Relaxed point defects in Ba2LuCu3O6 (P4/mmm)

Each is one defect in a periodic cell, named by the atoms that it adds and removes. Nearby atoms may have rearranged, and its site needn't be the most stable one. Unless it was free, the lattice is the bulk crystal's, which may come from another functional.

One interstitial O atom (Ba4Cu6Lu2O13), relaxed in r2SCAN with the lattice free:
25
Lattice="3.809 -3.8765 0.0032 3.809 3.8764 0.0032 0.0104 0.0001 11.8187" pbc="T T T"
O 3.809 -3.698 1.76
O 3.809 -0.16 1.76
Ba 1.964 1.948 2.243
Ba 5.651 1.948 2.243
Cu 3.814 -3.858 4.316
Cu 3.814 0 4.316
O 3.928 -1.929 4.491
O 1.908 -0.112 4.48
O 5.717 0.131 4.483
O 3.702 1.948 4.466
Lu 1.917 -1.929 5.866
Lu 5.718 -1.929 5.892
O 3.707 -1.929 7.267
O 5.727 -0.112 7.278
O 1.918 0.131 7.275
O 3.934 1.948 7.293
Cu 3.821 -3.858 7.442
Cu 3.821 0 7.442
Ba 1.984 1.948 9.515
Ba 5.671 1.948 9.515
O 3.826 -3.698 9.999
O 3.826 -0.16 9.999
Cu 3.823 0.076 11.788
O 3.823 1.948 11.788
Cu 3.823 3.82 11.788
